Relaxed structures from a DFT study of B on Si's site next to C on Si's site in SiO2 (P3221)

They can include metastable forms and reference structures, such as a clean host or a free molecule. Learned potentials proposed many of the starting structures, and made any amorphous part.

A periodic cell (BCO96Si46, net moment 1 μB), relaxed in HSE06:
144
Lattice="-12.4556 4.3147 0 -2.4911 -12.9442 0 7.4733 4.3147 10.9336" pbc="T T T"
Si -6.125 -10.699 0.036
Si -8.732 -6.395 0.011
Si -3.697 -6.398 0.014
Si -1.158 -2.072 -0.001
Si -8.594 2.206 0.064
B -13.697 -5.892 0.431
O -9.725 -1.862 0.631
O -4.679 -10.422 0.681
O -12.369 -5.986 0.727
O -4.732 -1.766 0.664
O -7.143 2.428 0.71
O -12.201 2.501 0.726
O -7.338 -6.137 0.775
O -2.296 -6.122 0.76
O -9.883 -6.795 1.06
O -4.81 -6.829 1.095
O -12.233 -2.505 1.078
O -7.222 -2.505 1.101
O -2.243 -2.532 1.096
O -9.714 1.778 1.131
O -2.136 -10.956 1.156
O -4.651 1.793 1.207
Si -3.604 -10.83 1.812
Si -6.209 -6.563 1.841
Si -1.18 -6.582 1.828
Si -11.281 -6.496 1.804
Si -8.663 -2.255 1.777
Si -3.663 -2.223 1.781
Si -11.137 2.048 1.847
Si -6.094 2.033 1.871
O -1.62 -7.964 2.537
O -9.13 -3.597 2.53
O -4.167 -3.574 2.493
O 0.846 -3.639 2.545
O -1.552 0.721 2.508
O -11.715 -7.853 2.556
O -6.644 -7.922 2.586
O -6.602 0.681 2.573
O -8.566 -1.048 2.845
O -3.569 -9.681 2.95
O -6.037 -5.383 2.926
O -11.061 -5.34 2.919
O -3.499 -1.039 2.862
O -1.024 -5.439 2.954
O 1.46 -1.12 2.969
O -6.029 3.221 2.958
Si -10.084 -4.283 3.637
Si -5.088 -4.277 3.608
Si -7.641 0.02 3.614
Si -2.545 0.037 3.588
Si -7.592 -8.622 3.682
Si -2.587 -8.619 3.655
Si -0.102 -4.322 3.656
Si -10.091 4.329 3.673
O -3.486 -7.473 4.334
O -6.019 -3.172 4.315
O -1.058 -3.209 4.318
O -8.582 1.14 4.281
O -3.485 1.151 4.277
O -8.535 -7.527 4.386
O -10.967 -3.162 4.383
O 1.394 1.06 4.421
O -9.153 -5.008 4.736
O -4.13 -4.959 4.711
O -1.684 -0.696 4.74
O -1.688 -9.343 4.779
O 0.806 -4.987 4.811
O -6.786 -0.692 4.773
O -9.113 3.647 4.77
O -4.188 3.625 4.81
Si -3.636 -6.308 5.434
Si -1.255 -2.078 5.447
Si -6.245 -2.045 5.439
Si -8.667 -6.348 5.475
Si 1.309 -6.346 5.517
Si -8.703 2.243 5.456
Si -3.686 2.236 5.45
Si 1.277 2.244 5.508
O -7.237 -6.059 6.172
O -2.231 -6.042 6.169
O -4.861 -1.688 6.184
O -7.299 2.39 6.227
O -2.288 2.522 6.195
O 2.705 2.516 6.203
O 0.112 -1.825 6.251
O -9.762 -1.724 6.28
O -4.725 -6.78 6.525
O -7.312 -2.603 6.503
O -2.398 -2.582 6.474
O 2.627 -2.536 6.511
O -4.776 1.693 6.509
O 0.221 -6.857 6.596
O 0.206 1.799 6.628
O -7.236 6.151 6.602
Si -3.787 -2.282 7.221
Si -1.202 -6.574 7.293
Si -6.114 -6.462 7.251
Si -8.651 -2.255 7.329
Si 1.249 -2.276 7.298
Si -6.148 2.022 7.296
Si -1.232 2.036 7.311
Si 3.789 2.063 7.307
O -4.362 -3.779 7.683
O -1.749 -7.943 7.947
O 3.283 -7.93 8.012
O 0.805 -3.632 8.045
O -1.748 0.654 7.96
O 3.327 0.682 7.995
O -4.066 5.194 8.092
O -6.541 0.732 8.177
O -5.929 3.311 8.244
O -5.937 -5.226 8.318
O -1.049 -5.456 8.445
O 4.081 -5.445 8.444
C -5.462 -3.988 8.413
O -3.541 -1.245 8.42
O 1.439 -1.107 8.392
O -1.106 3.183 8.441
O 3.915 3.207 8.437
Si 2.378 -8.642 9.136
O -5.981 -3.16 9.098
Si -2.647 -0.075 9.087
Si 2.387 -0.018 9.102
Si -0.147 4.3 9.097
Si -5.036 4.357 9.075
Si -0.121 -4.346 9.155
Si -7.497 -0.036 9.237
O -3.599 1.016 9.793
O 1.452 1.082 9.816
O -6.011 5.384 9.835
O -1.057 5.41 9.834
O 1.441 -7.557 9.869
O -1.083 -3.271 9.869
O 3.94 -3.266 9.869
O -4.126 3.573 10.147
O -1.661 -0.72 10.183
O 3.325 -0.727 10.205
O 0.825 3.613 10.185
O 5.835 3.601 10.218
O 0.822 -5.035 10.266
O -4.002 -4.922 10.424
O -6.622 -0.681 10.42
Si -3.687 2.208 10.878
Si 1.315 2.26 10.908

A periodic cell (BCO96Si46, charge -1), relaxed in HSE06:
144
Lattice="-12.4556 4.3147 0 -2.4911 -12.9442 0 7.4733 4.3147 10.9336" pbc="T T T"
Si -8.788 -6.412 0.042
Si -6.154 -2.106 0.015
O -12.501 -6.051 0.623
O -9.695 -1.809 0.654
O -4.753 -1.743 0.715
O -12.221 2.471 0.728
O -7.283 2.663 0.704
O -2.315 -11.071 0.814
O -4.845 -10.36 0.758
O -7.366 -6.262 0.793
O -2.294 -6.234 0.765
O -4.815 -7.011 0.897
O -4.833 1.776 1.036
O -9.965 -6.756 1.072
O -12.194 -2.456 1.129
O -7.223 -2.543 1.141
O -2.268 -2.528 1.087
O -9.717 1.806 1.109
Si -3.608 -10.837 1.686
Si -11.427 -6.443 1.726
Si -6.143 -6.683 1.758
Si -8.668 -2.277 1.802
Si -3.665 -2.206 1.811
Si -11.13 2.053 1.837
Si -6.22 2.096 1.776
Si -1.16 -6.568 1.855
O -6.752 0.727 2.435
O -9.177 -3.631 2.499
O -1.588 0.763 2.492
O -6.542 -8.004 2.601
O -11.773 -7.791 2.573
O -4.15 -3.544 2.555
O -11.563 0.682 2.562
O -1.557 -7.885 2.672
O -3.439 -9.704 2.836
O -5.903 -5.463 2.792
O -11.196 -5.257 2.841
O -1.037 -5.358 2.919
O -8.561 -1.116 2.915
O -3.495 -1.015 2.871
O -6.007 3.2 2.927
O 1.458 -1.113 2.958
Si -5.065 -4.353 3.602
Si -10.152 -4.297 3.604
Si -7.59 -0.023 3.588
Si -2.552 0.077 3.585
Si -7.558 -8.667 3.667
Si -2.56 -8.657 3.661
Si -0.082 -4.297 3.661
Si -10.071 4.308 3.682
O -8.499 -7.54 4.315
O -1.026 -3.173 4.323
O -3.533 1.13 4.316
O -3.56 -7.626 4.408
O -6.05 -3.33 4.373
O -10.897 -3.132 4.437
O -8.496 1.032 4.389
O 1.418 0.972 4.523
O -6.568 -0.754 4.595
O -9.234 -5.085 4.671
O -4.115 -5.071 4.687
O -1.677 -0.657 4.726
O -9.051 3.567 4.713
O -1.658 -9.398 4.77
O 0.819 -4.98 4.815
O -4.259 3.566 4.865
Si -8.682 -6.389 5.421
Si -6.156 -2.085 5.405
Si -1.222 -2.025 5.437
Si -3.692 -6.414 5.467
Si -8.679 2.194 5.49
Si -3.766 2.178 5.519
Si 1.288 2.213 5.536
Si 1.364 -6.305 5.563
O -7.28 -6.059 6.147
O -4.743 -1.805 6.116
O -2.263 -6.166 6.165
O 0.165 -1.728 6.188
O -2.359 2.466 6.248
O 2.709 2.504 6.235
O 2.717 -5.95 6.38
O -7.334 2.352 6.359
O 2.603 -2.559 6.498
O -2.293 -2.536 6.526
O -7.255 -2.424 6.526
O -7.244 6.063 6.538
O -4.794 -6.765 6.592
O 0.25 -6.818 6.616
O -4.847 1.618 6.589
O 0.193 1.845 6.655
Si -1.191 -6.587 7.292
Si -6.222 -6.485 7.298
Si -3.701 -2.256 7.265
Si 1.237 -2.233 7.271
Si -1.241 2.086 7.338
Si 3.833 2.072 7.303
Si -8.558 -2.101 7.41
Si -6.218 1.87 7.433
O -1.649 -7.956 8.009
O -4.202 -3.595 7.994
O 0.712 -3.557 8.018
O -4.219 5.077 7.985
O -9.043 -3.486 8.084
O -1.642 0.723 8.078
O 3.377 0.738 8.076
O -6.607 0.495 8.202
O -3.518 -1.081 8.35
O 1.457 -1.058 8.346
O 4.042 3.285 8.338
O -1.112 -5.412 8.392
O -6.118 -5.309 8.396
O -5.978 3.118 8.439
O -1.14 3.298 8.399
O 4.178 -5.331 8.574
Si 2.458 -8.578 9.116
Si -0.199 -4.303 9.119
Si -5.207 -4.172 9.141
Si 2.459 -0.071 9.123
Si -2.615 -0.011 9.131
Si -5.091 4.293 9.095
Si -0.125 4.322 9.116
C -7.416 -0.116 9.219
O 4.168 -3.427 9.717
O 1.467 -7.532 9.832
O -6.078 -3.012 9.78
O -3.57 1.08 9.83
O -6.048 5.362 9.832
O -0.99 5.468 9.841
O -1.174 -3.262 9.862
O 1.546 0.969 9.948
O 3.42 -0.93 10.081
O -4.282 -4.965 10.223
O 0.77 -5.01 10.192
O -1.667 -0.711 10.23
O -6.661 -0.638 10.171
O 0.791 3.514 10.169
O -4.104 3.634 10.19
O 5.846 3.599 10.213
Si 3.875 -2.292 10.829
B -6.272 -2 10.813
Si 1.27 -6.358 10.92
Si 6.299 2.231 10.925
Si -3.667 2.263 10.916
Si -1.217 6.653 10.916

A periodic cell (BCO96Si46, net moment 1 μB), relaxed in DD-r2SCAN (41.7% exact exchange):
144
Lattice="-12.2604 4.2471 0 -2.4521 -12.7414 0 7.3562 4.2471 10.7833" pbc="T T T"
Si -6.02 -10.509 0.033
Si -8.575 -6.266 0.008
Si -3.612 -6.28 0.01
Si -1.127 -2.004 0.003
Si -8.439 2.21 0.06
B -13.455 -5.809 0.424
O -4.566 -10.263 0.642
O -9.516 -1.818 0.594
O -4.609 -1.733 0.62
O -7.16 -6.039 0.713
O -2.193 -6.026 0.702
O -12.129 -5.899 0.687
O -6.982 2.407 0.665
O -11.959 2.469 0.679
O -9.669 -6.691 1.089
O -4.67 -6.729 1.121
O -11.977 -2.473 1.115
O -7.058 -2.47 1.127
O -2.157 -2.486 1.125
O -2.062 -10.809 1.162
O -9.51 1.77 1.153
O -4.538 1.75 1.215
Si -3.532 -10.693 1.784
Si -6.088 -6.489 1.809
Si -1.138 -6.502 1.804
Si -11.086 -6.427 1.78
Si -8.508 -2.248 1.76
Si -3.592 -2.212 1.759
Si -10.947 2 1.824
Si -5.986 1.974 1.843
O -4.12 -3.569 2.41
O -1.545 0.661 2.445
O -1.613 -7.878 2.468
O -11.542 -7.785 2.484
O -6.56 -7.848 2.501
O -9.012 -3.596 2.451
O -11.446 0.629 2.474
O -6.529 0.623 2.489
O -3.522 -9.578 2.939
O -1.03 -5.391 2.95
O -10.915 -5.308 2.923
O -5.961 -5.348 2.925
O -8.451 -1.091 2.866
O -3.474 -1.068 2.87
O 1.408 -1.139 2.972
O -5.948 3.118 2.961
Si -2.532 0.032 3.546
Si -7.491 -8.491 3.629
Si -2.568 -8.485 3.604
Si -0.125 -4.251 3.606
Si -9.953 -4.221 3.587
Si -5.03 -4.214 3.552
Si -7.54 0.014 3.57
Si -9.955 4.258 3.627
O -3.458 -7.32 4.235
O -5.945 -3.08 4.202
O -1.07 -3.123 4.224
O -8.463 1.155 4.195
O -3.454 1.173 4.181
O -8.416 -7.368 4.284
O -10.825 -3.072 4.274
O 1.356 1.091 4.324
O -9.034 -4.886 4.715
O -4.083 -4.837 4.682
O -1.689 -0.651 4.726
O -6.681 -0.635 4.749
O -8.991 3.624 4.745
O -1.677 -9.148 4.755
O 0.775 -4.865 4.779
O -4.131 3.613 4.78
Si -8.511 -6.226 5.4
Si -3.56 -6.186 5.356
Si 1.304 -6.225 5.434
Si -6.122 -1.993 5.357
Si -1.222 -2.031 5.382
Si -8.541 2.227 5.386
Si -3.6 2.228 5.373
Si 1.282 2.239 5.435
O -7.07 -5.958 6.048
O -2.14 -5.948 6.044
O 0.171 -1.8 6.119
O -9.553 -1.704 6.142
O -4.721 -1.677 6.058
O -7.119 2.359 6.098
O -2.181 2.484 6.059
O 2.725 2.484 6.077
O -7.137 -2.57 6.442
O -2.302 -2.557 6.448
O -4.594 -6.664 6.48
O 0.272 -6.75 6.542
O 2.651 -2.502 6.473
O -4.631 1.677 6.466
O 0.269 1.778 6.585
O -7.065 6.045 6.55
Si -3.707 -2.261 7.14
Si -1.163 -6.492 7.192
Si -5.998 -6.373 7.156
Si -8.496 -2.251 7.219
Si 1.252 -2.267 7.2
Si -6.025 1.965 7.2
Si -1.185 1.992 7.209
Si 3.753 2.005 7.207
O -4.314 -3.726 7.601
O -1.732 -7.854 7.806
O -1.724 0.618 7.822
O 3.253 0.628 7.844
O 3.216 -7.855 7.856
O 0.779 -3.625 7.897
O -4.018 5.077 7.948
O -6.448 0.659 8.016
O -5.87 -5.157 8.237
O -5.856 3.211 8.192
C -5.401 -3.932 8.33
O -3.509 -1.232 8.335
O 1.392 -1.133 8.319
O -1.056 -5.407 8.365
O 3.988 -5.408 8.362
O -1.113 3.113 8.354
O 3.839 3.112 8.36
Si 2.317 -8.502 9.007
Si -0.144 -4.276 9.03
O -5.914 -3.107 9.005
Si -2.625 -0.053 8.965
Si 2.328 -0.02 8.977
Si -0.168 4.243 8.974
Si -4.981 4.298 8.963
Si -7.393 -0.053 9.104
O -3.558 1.068 9.619
O 1.41 1.105 9.646
O 1.394 -7.386 9.68
O -1.09 -3.169 9.684
O 3.875 -3.186 9.695
O -5.947 5.36 9.658
O -1.058 5.383 9.662
O -1.662 -0.655 10.088
O 3.257 -0.68 10.098
O -4.086 3.581 10.076
O 0.784 3.598 10.086
O 5.717 3.602 10.127
O 0.782 -4.91 10.172
O -3.941 -4.783 10.308
O -6.531 -0.652 10.302
Si -3.608 2.211 10.74
Si 1.309 2.248 10.76

A periodic cell (BCO96Si46, charge -1), relaxed in DD-r2SCAN (41.7% exact exchange):
144
Lattice="-12.2604 4.2471 0 -2.4521 -12.7414 0 7.3562 4.2471 10.7833" pbc="T T T"
Si -8.634 -6.279 0.035
Si -6.041 -2.04 0.019
O -12.24 -5.949 0.566
O -9.491 -1.774 0.615
O -4.709 -10.186 0.69
O -7.193 -6.156 0.723
O -2.194 -6.119 0.705
O -4.619 -1.715 0.664
O -11.974 2.448 0.677
O -7.112 2.611 0.654
O -2.213 -10.899 0.86
O -4.679 -6.914 0.929
O -9.752 -6.647 1.103
O -2.171 -2.484 1.125
O -9.512 1.784 1.138
O -4.695 1.758 1.091
O -7.057 -2.493 1.17
O -11.944 -2.43 1.156
Si -3.539 -10.694 1.664
Si -6.034 -6.61 1.73
Si -11.228 -6.361 1.701
Si -1.121 -6.496 1.826
Si -8.515 -2.261 1.784
Si -3.591 -2.201 1.789
Si -10.94 2.004 1.815
Si -6.11 2.037 1.763
O -9.048 -3.614 2.432
O -6.666 0.666 2.366
O -1.606 0.698 2.403
O -6.483 -7.937 2.511
O -11.604 -7.716 2.494
O -4.11 -3.549 2.46
O -11.415 0.633 2.486
O -1.569 -7.823 2.572
O -5.84 -5.435 2.807
O -11.044 -5.213 2.844
O -3.421 -9.616 2.857
O -1.037 -5.333 2.926
O -8.452 -1.139 2.924
O -3.476 -1.057 2.891
O -5.962 3.102 2.945
O 1.414 -1.136 2.965
Si -5.016 -4.287 3.548
Si -7.502 -0.017 3.545
Si -2.543 0.069 3.535
Si -7.474 -8.537 3.618
Si -2.556 -8.522 3.61
Si -10.014 -4.225 3.56
Si -0.111 -4.231 3.612
Si -9.939 4.246 3.635
O -8.386 -7.381 4.221
O -1.051 -3.092 4.222
O -3.503 1.149 4.223
O -3.535 -7.449 4.292
O -5.983 -3.223 4.257
O -10.751 -3.033 4.337
O -8.399 1.073 4.281
O 1.365 1.019 4.41
O -6.499 -0.685 4.594
O -9.108 -4.958 4.658
O -4.08 -4.934 4.672
O -1.664 -0.603 4.694
O -8.936 3.564 4.704
O -1.665 -9.187 4.76
O 0.786 -4.849 4.789
O -4.209 3.551 4.83
Si -6.047 -2.029 5.331
Si -8.526 -6.265 5.353
Si -3.621 -6.284 5.389
Si -1.187 -1.973 5.358
Si -8.525 2.186 5.422
Si -3.68 2.172 5.442
Si 1.356 -6.175 5.488
Si 1.285 2.216 5.461
O -2.177 -6.064 6.035
O -7.109 -5.964 6.03
O -4.618 -1.782 5.992
O 0.226 -1.716 6.044
O -2.251 2.442 6.105
O 2.727 2.478 6.095
O -7.152 2.304 6.228
O -9.535 -1.597 6.257
O -4.664 -6.665 6.543
O -2.202 -2.485 6.483
O 2.627 -2.519 6.473
O -7.087 -2.404 6.479
O -4.698 1.602 6.548
O -7.073 5.968 6.495
O 0.292 -6.707 6.565
O 0.256 1.819 6.617
Si -1.163 -6.507 7.19
Si -6.102 -6.406 7.203
Si -3.629 -2.24 7.168
Si 1.228 -2.231 7.171
Si -1.199 2.03 7.233
Si 3.786 2.017 7.2
Si -8.407 -2.084 7.313
Si -6.09 1.823 7.337
O -4.16 4.957 7.849
O -1.658 -7.874 7.855
O 3.325 -7.705 7.945
O -4.154 -3.577 7.852
O 0.673 -3.558 7.861
O -1.646 0.66 7.904
O 3.281 0.677 7.903
O -6.5 0.448 8.069
O -1.129 -5.373 8.318
O -6.039 -5.264 8.321
O -3.502 -1.099 8.278
O 1.382 -1.091 8.278
O -1.146 3.192 8.333
O 3.948 3.186 8.274
O -5.906 3.044 8.367
O 4.104 -5.274 8.491
Si 2.379 -8.437 9
Si -0.234 -4.236 8.992
Si -5.144 -4.105 9.019
Si 2.378 -0.071 8.991
Si -2.605 -0.003 8.998
Si -5.035 4.237 8.98
Si -0.153 4.255 8.993
C -7.311 -0.107 9.09
O 4.101 -3.332 9.537
O -6.008 -2.931 9.611
O -3.529 1.127 9.645
O 1.396 -7.368 9.662
O -1.188 -3.157 9.676
O -5.979 5.337 9.658
O -1.012 5.42 9.665
O 1.488 1.005 9.765
O 3.335 -0.879 9.977
O 0.717 -4.883 10.102
O -4.224 -4.842 10.124
O -6.58 -0.593 10.077
O -1.668 -0.643 10.126
O 0.763 3.519 10.078
O -4.071 3.631 10.108
O 5.721 3.599 10.126
Si 3.836 -2.234 10.677
B -6.153 -1.943 10.663
Si 1.258 -6.227 10.778
Si 6.216 2.233 10.781
Si -3.591 2.258 10.772
Si -1.182 6.571 10.768

A periodic cell (BCO96Si46, net moment 1 μB), relaxed in r2SCAN:
144
Lattice="-12.2978 4.2601 0 -2.4596 -12.7802 0 7.3787 4.2601 10.8319" pbc="T T T"
Si -6.039 -10.529 0.028
Si -8.595 -6.27 0.005
Si -3.611 -6.288 0.007
Si -1.128 -1.991 0.001
Si -8.465 2.236 0.051
B -13.485 -5.826 0.43
O -4.562 -10.286 0.619
O -9.515 -1.806 0.579
O -4.599 -1.728 0.601
O -6.981 2.418 0.64
O -7.149 -6.046 0.685
O -2.165 -6.03 0.676
O -12.143 -5.911 0.676
O -11.972 2.496 0.654
O -9.669 -6.721 1.117
O -2.048 -10.858 1.179
O -4.65 -6.758 1.15
O -11.979 -2.491 1.15
O -7.053 -2.488 1.156
O -2.137 -2.5 1.152
O -4.531 1.744 1.237
O -9.52 1.764 1.173
Si -3.541 -10.738 1.787
Si -11.112 -6.462 1.792
Si -6.097 -6.519 1.813
Si -1.133 -6.53 1.813
Si -8.527 -2.266 1.772
Si -3.599 -2.229 1.767
Si -10.98 2 1.827
Si -6.002 1.972 1.85
O -9.045 -3.639 2.438
O -4.137 -3.612 2.396
O -1.557 0.635 2.437
O -6.584 -7.902 2.484
O -1.621 -7.929 2.454
O -11.573 -7.845 2.478
O -11.494 0.607 2.457
O -6.555 0.597 2.478
O -8.494 -1.118 2.911
O -3.51 -1.091 2.91
O -3.554 -9.625 2.966
O -6.003 -5.382 2.96
O -1.059 -5.423 2.986
O -10.968 -5.348 2.966
O 1.386 -1.159 3.005
O -5.992 3.113 2.993
Si -7.526 -8.514 3.642
Si -2.588 -8.511 3.615
Si -0.141 -4.261 3.621
Si -9.996 -4.234 3.604
Si -5.059 -4.227 3.567
Si -7.57 0.012 3.592
Si -2.554 0.031 3.566
Si -9.999 4.269 3.645
O -3.493 -7.323 4.22
O -5.986 -3.068 4.193
O -1.101 -3.114 4.223
O -8.507 1.174 4.197
O -3.49 1.193 4.181
O -8.46 -7.365 4.276
O -10.885 -3.062 4.264
O 1.336 1.115 4.317
O -4.104 -4.824 4.727
O -1.689 -9.145 4.798
O -9.065 -4.865 4.765
O 0.772 -4.848 4.818
O -6.695 -0.605 4.797
O -1.703 -0.625 4.776
O -9.031 3.657 4.794
O -4.15 3.653 4.821
Si -8.53 -6.231 5.425
Si -3.567 -6.198 5.375
Si -6.129 -1.989 5.382
Si -1.218 -2.027 5.41
Si -8.559 2.242 5.414
Si -3.603 2.249 5.398
Si 1.311 -6.231 5.453
Si 1.292 2.258 5.456
O -2.123 -5.96 6.046
O -7.065 -5.962 6.057
O 0.209 -1.794 6.117
O -9.556 -1.698 6.14
O -4.7 -1.681 6.065
O -7.107 2.382 6.098
O -2.155 2.505 6.057
O 2.761 2.503 6.076
O -4.581 -6.71 6.524
O -7.13 -2.585 6.493
O -2.273 -2.576 6.514
O 2.697 -2.526 6.537
O -4.611 1.682 6.526
O 0.297 -6.778 6.59
O 0.299 1.775 6.638
O -7.06 6.05 6.6
Si -1.163 -6.521 7.222
Si -6.007 -6.412 7.188
Si -8.521 -2.269 7.247
Si -3.707 -2.278 7.182
Si 1.265 -2.287 7.233
Si -6.037 1.959 7.235
Si -1.181 1.992 7.239
Si 3.77 2 7.235
O -4.324 -3.763 7.633
O -1.739 -7.906 7.82
O -1.732 0.597 7.833
O 3.217 -7.911 7.861
O 0.775 -3.668 7.906
O 3.255 0.602 7.852
O -6.475 0.62 8.018
O -4.037 5.05 7.955
O -5.893 -5.208 8.31
O -5.907 3.194 8.272
O -1.087 -5.44 8.421
O 3.968 -5.449 8.425
C -5.417 -3.962 8.39
O -3.544 -1.244 8.399
O 1.372 -1.157 8.383
O -1.139 3.109 8.41
O 3.825 3.102 8.417
Si 2.306 -8.526 9.043
Si -2.645 -0.044 9.006
Si 2.322 -0.02 9.017
Si -5.015 4.31 9.009
Si -0.181 4.26 9.014
Si -0.161 -4.288 9.067
O -5.931 -3.126 9.078
Si -7.428 -0.061 9.142
O -3.588 1.101 9.641
O 1.369 -7.384 9.691
O -1.118 -3.154 9.696
O 3.872 -3.179 9.715
O 1.391 1.126 9.666
O -5.99 5.406 9.673
O -1.088 5.423 9.677
O 0.771 -4.893 10.24
O 3.265 -0.652 10.164
O -1.673 -0.621 10.157
O -4.109 3.629 10.158
O 0.779 3.639 10.156
O 5.722 3.651 10.196
O -3.939 -4.76 10.382
O -6.551 -0.644 10.356
Si -3.61 2.235 10.795
Si 1.317 2.265 10.809

A periodic cell (BCO96Si46, charge -1), relaxed in r2SCAN:
144
Lattice="-12.2978 4.2601 0 -2.4596 -12.7802 0 7.3787 4.2601 10.8319" pbc="T T T"
Si -8.645 -6.281 0.027
Si -6.053 -2.029 0.017
O -12.243 -5.956 0.54
O -9.493 -1.767 0.605
O -4.6 -1.717 0.639
O -7.103 2.612 0.634
O -4.688 -10.211 0.661
O -7.178 -6.154 0.693
O -2.165 -6.111 0.68
O -11.98 2.471 0.651
O -2.179 -10.944 0.905
O -4.657 -6.945 0.968
O -9.746 -6.674 1.126
O -4.675 1.756 1.133
O -11.951 -2.455 1.188
O -7.049 -2.505 1.198
O -2.144 -2.499 1.159
O -9.515 1.775 1.167
Si -3.543 -10.742 1.678
Si -6.045 -6.637 1.74
Si -11.246 -6.393 1.704
Si -1.119 -6.529 1.832
Si -8.531 -2.277 1.798
Si -3.594 -2.222 1.798
Si -10.971 1.999 1.82
Si -6.121 2.028 1.777
O -9.072 -3.655 2.425
O -4.125 -3.597 2.44
O -6.684 0.636 2.363
O -1.62 0.663 2.389
O -6.518 -7.99 2.494
O -1.591 -7.886 2.542
O -11.635 -7.776 2.472
O -11.466 0.608 2.47
O -3.466 -9.673 2.905
O -5.886 -5.471 2.855
O -11.091 -5.253 2.88
O -3.515 -1.085 2.933
O -1.064 -5.378 2.969
O -8.494 -1.163 2.968
O 1.394 -1.159 2.999
O -6.014 3.096 2.985
Si -7.516 -8.561 3.633
Si -2.583 -8.548 3.622
Si -5.043 -4.296 3.566
Si -10.051 -4.238 3.578
Si -0.129 -4.245 3.628
Si -7.537 -0.014 3.57
Si -2.566 0.065 3.552
Si -9.982 4.261 3.645
O -8.437 -7.378 4.215
O -6.021 -3.204 4.248
O -1.086 -3.089 4.22
O -3.535 1.173 4.219
O -3.57 -7.444 4.281
O -10.814 -3.022 4.323
O -8.455 1.101 4.274
O 1.344 1.053 4.388
O -9.138 -4.936 4.716
O -4.099 -4.911 4.723
O -6.53 -0.649 4.659
O -1.675 -0.58 4.74
O -8.973 3.61 4.749
O -1.678 -9.175 4.805
O 0.782 -4.832 4.832
O -4.228 3.594 4.87
Si -8.545 -6.272 5.382
Si -3.626 -6.288 5.413
Si -6.059 -2.023 5.362
Si -1.185 -1.972 5.384
Si -8.543 2.209 5.447
Si 1.363 -6.184 5.505
Si -3.681 2.196 5.462
Si 1.295 2.24 5.476
O -2.155 -6.07 6.037
O -7.101 -5.976 6.039
O -4.602 -1.779 5.999
O 0.26 -1.72 6.042
O -2.222 2.473 6.1
O 2.765 2.496 6.088
O -7.136 2.327 6.221
O -9.536 -1.593 6.25
O -2.177 -2.5 6.545
O 2.671 -2.531 6.537
O -7.077 -2.436 6.537
O -4.648 -6.698 6.596
O 0.319 -6.739 6.614
O -4.675 1.605 6.6
O -7.067 5.976 6.551
O 0.288 1.812 6.662
Si -1.161 -6.537 7.221
Si -6.111 -6.439 7.239
Si -3.633 -2.257 7.206
Si 1.239 -2.253 7.203
Si 3.797 2.007 7.228
Si -8.431 -2.105 7.342
Si -1.193 2.024 7.257
Si -6.099 1.819 7.367
O -1.67 -7.926 7.865
O -4.171 -3.617 7.871
O 0.676 -3.609 7.867
O -1.664 0.631 7.898
O 3.273 0.641 7.901
O -4.17 4.941 7.867
O 3.314 -7.758 7.952
O -6.515 0.413 8.072
O -3.54 -1.121 8.346
O 1.349 -1.12 8.345
O 3.924 3.168 8.339
O -1.154 -5.411 8.379
O -6.076 -5.301 8.385
O -5.947 3.038 8.429
O -1.162 3.173 8.396
O 4.081 -5.312 8.553
Si 2.362 -8.467 9.04
Si -0.242 -4.252 9.031
Si 2.36 -0.07 9.028
Si -2.623 0.001 9.034
Si -5.062 4.249 9.025
Si -0.166 4.269 9.033
Si -5.167 -4.121 9.064
C -7.347 -0.113 9.138
O 4.094 -3.306 9.543
O -6.046 -2.93 9.643
O 1.366 -7.377 9.686
O -1.206 -3.143 9.689
O -3.555 1.154 9.667
O -6.021 5.374 9.679
O -1.047 5.451 9.679
O 1.457 1.04 9.771
O 3.326 -0.845 10.055
O -6.624 -0.575 10.15
O 0.714 -4.87 10.175
O -4.234 -4.83 10.199
O -1.669 -0.609 10.185
O 0.766 3.574 10.156
O 5.728 3.64 10.194
O -4.091 3.67 10.185
Si 3.856 -2.221 10.726
B -6.16 -1.953 10.721
Si 1.268 -6.238 10.83
Si -3.593 2.276 10.826
Si 6.241 2.253 10.828
Si -1.18 6.594 10.818
